Relaxed structures from a DFT study of Co on Rh's site in Rh (Fm-3m)

They can include metastable forms and reference structures, such as a clean host or a free molecule. Learned potentials proposed many of the starting structures, and made any amorphous part.

A periodic cell (CoRh107, net moment 2.3 μB), relaxed in PBEsol:
108
Lattice="0 0 11.3391 11.3391 0 0 0 11.3391 0" pbc="T T T"
Rh 1.888 0.004 1.885
Rh 5.683 0.003 1.871
Rh 9.431 0.004 1.87
Rh 3.781 1.892 1.885
Rh 7.557 1.876 1.87
Rh 11.334 1.892 1.885
Rh 1.888 3.783 1.886
Rh 5.669 3.78 1.885
Rh 9.445 3.779 1.885
Rh 3.778 5.673 1.886
Rh 7.557 5.673 1.885
Rh 11.336 5.673 1.886
Rh 1.888 7.562 1.886
Rh 5.669 7.566 1.885
Rh 9.446 7.566 1.885
Rh 3.78 9.453 1.885
Rh 7.557 9.469 1.87
Rh 11.335 9.454 1.885
Rh 3.779 0.003 3.775
Rh 7.558 0.003 3.773
Rh 11.336 0.003 3.775
Rh 1.887 1.893 3.776
Rh 5.668 1.892 3.773
Rh 9.446 1.893 3.773
Rh 3.778 3.782 3.775
Rh 7.558 3.782 3.776
Rh 11.336 3.782 3.775
Rh 1.887 5.673 3.776
Rh 5.667 5.673 3.775
Rh 9.447 5.673 3.775
Rh 3.778 7.564 3.775
Rh 7.557 7.563 3.776
Rh 11.336 7.564 3.775
Rh 1.888 9.453 3.776
Rh 5.669 9.453 3.772
Rh 9.446 9.453 3.772
Rh 1.888 0.003 5.665
Rh 5.668 0.003 5.666
Rh 9.447 0.003 5.666
Rh 3.778 1.893 5.666
Rh 7.557 1.892 5.665
Rh 11.336 1.893 5.666
Rh 1.888 3.784 5.666
Rh 5.668 3.782 5.666
Rh 9.447 3.782 5.666
Rh 3.778 5.673 5.666
Rh 7.557 5.673 5.665
Rh 11.336 5.673 5.666
Rh 1.887 7.562 5.666
Rh 5.667 7.563 5.666
Rh 9.447 7.563 5.666
Rh 3.778 9.452 5.666
Rh 7.557 9.454 5.666
Rh 11.337 9.453 5.666
Rh 3.778 0.004 7.556
Rh 7.557 0.004 7.559
Rh 11.336 0.003 7.557
Rh 1.888 1.892 7.556
Rh 5.669 1.892 7.559
Rh 9.445 1.892 7.558
Rh 3.778 3.782 7.556
Rh 7.557 3.782 7.556
Rh 11.337 3.782 7.557
Rh 1.888 5.673 7.556
Rh 5.667 5.673 7.557
Rh 9.447 5.673 7.556
Rh 3.778 7.564 7.556
Rh 7.557 7.563 7.556
Rh 11.337 7.564 7.557
Rh 1.887 9.453 7.556
Rh 5.669 9.454 7.559
Rh 9.445 9.453 7.559
Rh 1.888 0.003 9.447
Rh 3.78 1.893 9.447
Rh 11.334 1.892 9.446
Rh 1.888 3.782 9.446
Rh 5.669 3.78 9.446
Rh 9.446 3.779 9.446
Rh 3.779 5.673 9.445
Rh 7.558 5.673 9.447
Rh 11.336 5.673 9.446
Rh 1.888 7.563 9.446
Rh 5.669 7.567 9.446
Rh 9.446 7.566 9.446
Rh 3.78 9.453 9.446
Rh 11.334 9.453 9.446
Rh 5.682 0.003 9.461
Rh 9.431 0.003 9.461
Rh 7.557 1.877 9.462
Rh 7.558 9.469 9.462
Rh 3.781 0.003 11.336
Co 7.558 0.005 11.335
Rh 11.332 0.003 11.335
Rh 1.887 1.891 11.335
Rh 5.683 1.877 11.335
Rh 9.431 1.878 11.336
Rh 3.778 3.782 11.336
Rh 7.557 3.78 11.335
Rh 11.336 3.782 11.335
Rh 1.888 5.673 11.335
Rh 5.668 5.673 11.335
Rh 9.447 5.673 11.336
Rh 3.779 7.564 11.336
Rh 7.557 7.566 11.335
Rh 11.336 7.563 11.335
Rh 1.888 9.454 11.335
Rh 5.683 9.469 11.335
Rh 9.431 9.468 11.336

A periodic cell (CoRh107, net moment 2.1 μB), relaxed in PBEsol:
108
Lattice="0 0 11.3391 11.3391 0 0 0 11.3391 0" pbc="T T T"
Rh 3.783 0 0
Co 7.559 0 0
Rh 11.335 0 0
Rh 1.89 1.889 0
Rh 5.686 1.874 0
Rh 9.433 1.874 0
Rh 3.782 3.778 0
Rh 7.559 3.776 0
Rh 11.337 3.778 0
Rh 1.89 5.67 0
Rh 5.67 5.67 0
Rh 9.449 5.67 0
Rh 3.782 7.562 0
Rh 7.559 7.563 0
Rh 11.337 7.562 0
Rh 1.89 9.45 0
Rh 5.686 9.466 0
Rh 9.433 9.466 0
Rh 1.89 0 1.889
Rh 5.686 0 1.874
Rh 9.433 0 1.874
Rh 3.783 1.889 1.889
Rh 7.559 1.874 1.874
Rh 11.336 1.889 1.889
Rh 1.89 3.78 1.89
Rh 5.671 3.776 1.889
Rh 9.448 3.776 1.889
Rh 0 5.67 1.89
Rh 3.78 5.67 1.89
Rh 7.559 5.67 1.889
Rh 1.89 7.56 1.89
Rh 5.671 7.563 1.889
Rh 9.448 7.563 1.889
Rh 3.783 9.45 1.889
Rh 7.559 9.466 1.874
Rh 11.336 9.45 1.889
Rh 3.782 0 3.778
Rh 7.559 0 3.776
Rh 11.337 0 3.778
Rh 1.89 1.89 3.78
Rh 5.671 1.889 3.776
Rh 9.448 1.889 3.776
Rh -0.001 3.779 3.779
Rh 3.781 3.779 3.779
Rh 7.559 3.778 3.778
Rh 1.89 5.67 3.78
Rh 5.669 5.67 3.78
Rh 9.449 5.67 3.78
Rh -0.001 7.561 3.779
Rh 3.781 7.561 3.779
Rh 7.559 7.562 3.778
Rh 1.89 9.449 3.78
Rh 5.671 9.45 3.776
Rh 9.448 9.45 3.776
Rh 1.89 0 5.67
Rh 5.67 0 5.67
Rh 9.449 0 5.67
Rh 0 1.89 5.67
Rh 3.78 1.89 5.67
Rh 7.559 1.889 5.67
Rh 1.89 3.78 5.67
Rh 5.669 3.78 5.67
Rh 9.449 3.78 5.67
Rh 0 5.67 5.67
Rh 3.78 5.67 5.67
Rh 7.559 5.67 5.67
Rh 1.89 7.559 5.67
Rh 5.669 7.56 5.67
Rh 9.449 7.56 5.67
Rh 0 9.449 5.67
Rh 3.78 9.449 5.67
Rh 7.559 9.45 5.67
Rh 3.782 0 7.562
Rh 7.559 0 7.563
Rh 11.337 0 7.562
Rh 1.89 1.89 7.56
Rh 5.671 1.889 7.563
Rh 9.448 1.889 7.563
Rh -0.001 3.779 7.561
Rh 3.781 3.779 7.561
Rh 7.559 3.778 7.562
Rh 1.89 5.67 7.559
Rh 5.669 5.67 7.56
Rh 9.449 5.67 7.56
Rh -0.001 7.561 7.561
Rh 3.781 7.561 7.561
Rh 7.559 7.562 7.562
Rh 1.89 9.449 7.56
Rh 5.671 9.45 7.563
Rh 9.448 9.45 7.563
Rh 1.89 0 9.45
Rh 1.89 3.78 9.449
Rh 0 5.67 9.449
Rh 3.78 5.67 9.449
Rh 7.559 5.67 9.45
Rh 1.89 7.56 9.449
Rh 5.686 0 9.466
Rh 9.433 0 9.466
Rh 3.783 1.889 9.45
Rh 7.559 1.874 9.466
Rh 11.336 1.889 9.45
Rh 5.671 3.776 9.45
Rh 9.448 3.776 9.45
Rh 5.671 7.563 9.45
Rh 9.448 7.563 9.45
Rh 3.783 9.45 9.45
Rh 7.559 9.466 9.466
Rh 11.336 9.45 9.45

A periodic cell (CoRh107, net moment 3.5 μB), relaxed in r2SCAN:
108
Lattice="0 0 11.4004 11.4004 0 0 0 11.4004 0" pbc="T T T"
Rh 3.808 0 0
Co 7.6 0 0
Rh 11.393 0 0
Rh 1.9 1.899 0
Rh 5.715 1.885 0
Rh 9.486 1.885 0
Rh 0.004 3.804 0
Rh 3.796 3.804 0
Rh 7.6 3.793 0
Rh 1.9 5.7 0
Rh 5.701 5.7 0
Rh 9.5 5.7 0
Rh 0.004 7.596 0
Rh 3.796 7.596 0
Rh 7.6 7.608 0
Rh 1.9 9.501 0
Rh 5.715 9.515 0
Rh 9.486 9.515 0
Rh 1.9 0 1.899
Rh 5.715 0 1.885
Rh 9.486 0 1.885
Rh 3.804 1.899 1.899
Rh 7.6 1.885 1.885
Rh 11.397 1.899 1.899
Rh 1.9 3.8 1.901
Rh 5.701 3.796 1.899
Rh 9.499 3.796 1.899
Rh -0.001 5.7 1.901
Rh 3.801 5.7 1.901
Rh 7.6 5.7 1.899
Rh 1.9 7.601 1.901
Rh 5.701 7.604 1.899
Rh 9.499 7.604 1.899
Rh 3.804 9.501 1.899
Rh 7.6 9.515 1.885
Rh 11.397 9.501 1.899
Rh 0.004 0 3.804
Rh 3.796 0 3.804
Rh 7.6 0 3.793
Rh 1.9 1.901 3.8
Rh 5.701 1.899 3.796
Rh 9.499 1.899 3.796
Rh 3.802 3.799 3.799
Rh 7.6 3.804 3.804
Rh 11.399 3.799 3.799
Rh 1.9 5.7 3.801
Rh 5.699 5.7 3.8
Rh 9.502 5.7 3.8
Rh 3.802 7.602 3.799
Rh 7.6 7.596 3.804
Rh 11.399 7.602 3.799
Rh 1.9 9.499 3.8
Rh 5.701 9.501 3.796
Rh 9.499 9.501 3.796
Rh 1.9 0 5.7
Rh 5.701 0 5.7
Rh 9.5 0 5.7
Rh -0.001 1.901 5.7
Rh 3.801 1.901 5.7
Rh 7.6 1.899 5.7
Rh 1.9 3.801 5.7
Rh 5.699 3.8 5.7
Rh 9.502 3.8 5.7
Rh 0.001 5.7 5.7
Rh 3.799 5.7 5.7
Rh 7.6 5.7 5.7
Rh 1.9 7.6 5.7
Rh 5.699 7.601 5.7
Rh 9.502 7.601 5.7
Rh -0.001 9.499 5.7
Rh 3.801 9.499 5.7
Rh 7.6 9.501 5.7
Rh 0.004 0 7.596
Rh 3.796 0 7.596
Rh 7.6 0 7.608
Rh 1.9 1.901 7.601
Rh 5.701 1.899 7.604
Rh 9.499 1.899 7.604
Rh 3.802 3.799 7.602
Rh 7.6 3.804 7.596
Rh 11.399 3.799 7.602
Rh 1.9 5.7 7.6
Rh 5.699 5.7 7.601
Rh 9.502 5.7 7.601
Rh 3.802 7.602 7.602
Rh 7.6 7.596 7.596
Rh 11.399 7.602 7.602
Rh 1.9 9.499 7.601
Rh 5.701 9.501 7.604
Rh 9.499 9.501 7.604
Rh 1.9 0 9.501
Rh 5.715 0 9.515
Rh 9.486 0 9.515
Rh 3.804 1.899 9.501
Rh 7.6 1.885 9.515
Rh 11.397 1.899 9.501
Rh 1.9 3.8 9.499
Rh 5.701 3.796 9.501
Rh 9.499 3.796 9.501
Rh -0.001 5.7 9.499
Rh 3.801 5.7 9.499
Rh 7.6 5.7 9.501
Rh 1.9 7.601 9.499
Rh 5.701 7.604 9.501
Rh 9.499 7.604 9.501
Rh 3.804 9.501 9.501
Rh 7.6 9.515 9.515
Rh 11.397 9.501 9.501

A periodic cell (CoRh107, net moment 2.8 μB), relaxed in RPBE:
108
Lattice="0 0 11.5594 11.5594 0 0 0 11.5594 0" pbc="T T T"
Rh 3.858 0 0
Co 7.706 0 0
Rh 11.554 0 0
Rh 1.927 1.926 0
Rh 5.795 1.911 0
Rh 9.617 1.911 0
Rh 7.706 3.848 0
Rh 0.001 3.854 0
Rh 3.852 3.854 0
Rh 1.927 5.78 0
Rh 5.781 5.78 0
Rh 9.632 5.78 0
Rh 0.001 7.706 0
Rh 3.852 7.706 0
Rh 7.706 7.711 0
Rh 1.927 9.634 0
Rh 5.795 9.648 0
Rh 9.617 9.648 0
Rh 1.927 0 1.926
Rh 5.795 0 1.911
Rh 9.617 0 1.911
Rh 3.857 1.926 1.926
Rh 7.706 1.911 1.911
Rh 11.556 1.926 1.926
Rh 5.781 3.85 1.926
Rh 9.632 3.85 1.926
Rh 1.927 3.853 1.927
Rh 0 5.78 1.927
Rh 3.853 5.78 1.927
Rh 7.706 5.78 1.926
Rh 1.927 7.706 1.927
Rh 5.781 7.71 1.926
Rh 9.632 7.71 1.926
Rh 3.857 9.634 1.926
Rh 7.706 9.648 1.911
Rh 11.556 9.634 1.926
Rh 7.706 0 3.848
Rh 5.781 1.926 3.85
Rh 9.632 1.926 3.85
Rh 5.781 9.634 3.85
Rh 9.632 9.634 3.85
Rh 0.001 0 3.854
Rh 3.852 0 3.854
Rh 1.927 1.927 3.853
Rh 3.854 3.852 3.852
Rh 7.706 3.854 3.854
Rh 11.558 3.852 3.852
Rh 1.927 5.78 3.854
Rh 5.779 5.78 3.853
Rh 9.633 5.78 3.853
Rh 3.854 7.708 3.852
Rh 7.706 7.706 3.854
Rh 11.558 7.708 3.852
Rh 1.927 9.632 3.853
Rh 1.927 0 5.78
Rh 5.781 0 5.78
Rh 9.632 0 5.78
Rh 0 1.927 5.78
Rh 3.853 1.927 5.78
Rh 7.706 1.926 5.78
Rh 1.927 3.854 5.78
Rh 5.779 3.853 5.78
Rh 9.633 3.853 5.78
Rh 0 5.78 5.78
Rh 3.853 5.78 5.78
Rh 7.706 5.78 5.78
Rh 1.927 7.706 5.78
Rh 5.779 7.706 5.78
Rh 9.633 7.706 5.78
Rh 0 9.632 5.78
Rh 3.853 9.632 5.78
Rh 7.706 9.634 5.78
Rh 0.001 0 7.706
Rh 3.852 0 7.706
Rh 7.706 0 7.711
Rh 1.927 1.927 7.706
Rh 5.781 1.926 7.71
Rh 9.632 1.926 7.71
Rh 3.854 3.852 7.708
Rh 7.706 3.854 7.706
Rh 11.558 3.852 7.708
Rh 1.927 5.78 7.706
Rh 5.779 5.78 7.706
Rh 9.633 5.78 7.706
Rh 3.854 7.708 7.708
Rh 7.706 7.706 7.706
Rh 11.558 7.708 7.708
Rh 1.927 9.632 7.706
Rh 5.781 9.634 7.71
Rh 9.632 9.634 7.71
Rh 1.927 0 9.634
Rh 5.795 0 9.648
Rh 9.617 0 9.648
Rh 3.857 1.926 9.634
Rh 7.706 1.911 9.648
Rh 11.556 1.926 9.634
Rh 5.781 3.85 9.634
Rh 9.632 3.85 9.634
Rh 1.927 3.853 9.632
Rh 0 5.78 9.632
Rh 3.853 5.78 9.632
Rh 7.706 5.78 9.634
Rh 1.927 7.706 9.632
Rh 5.781 7.71 9.634
Rh 9.632 7.71 9.634
Rh 3.857 9.634 9.634
Rh 7.706 9.648 9.648
Rh 11.556 9.634 9.634
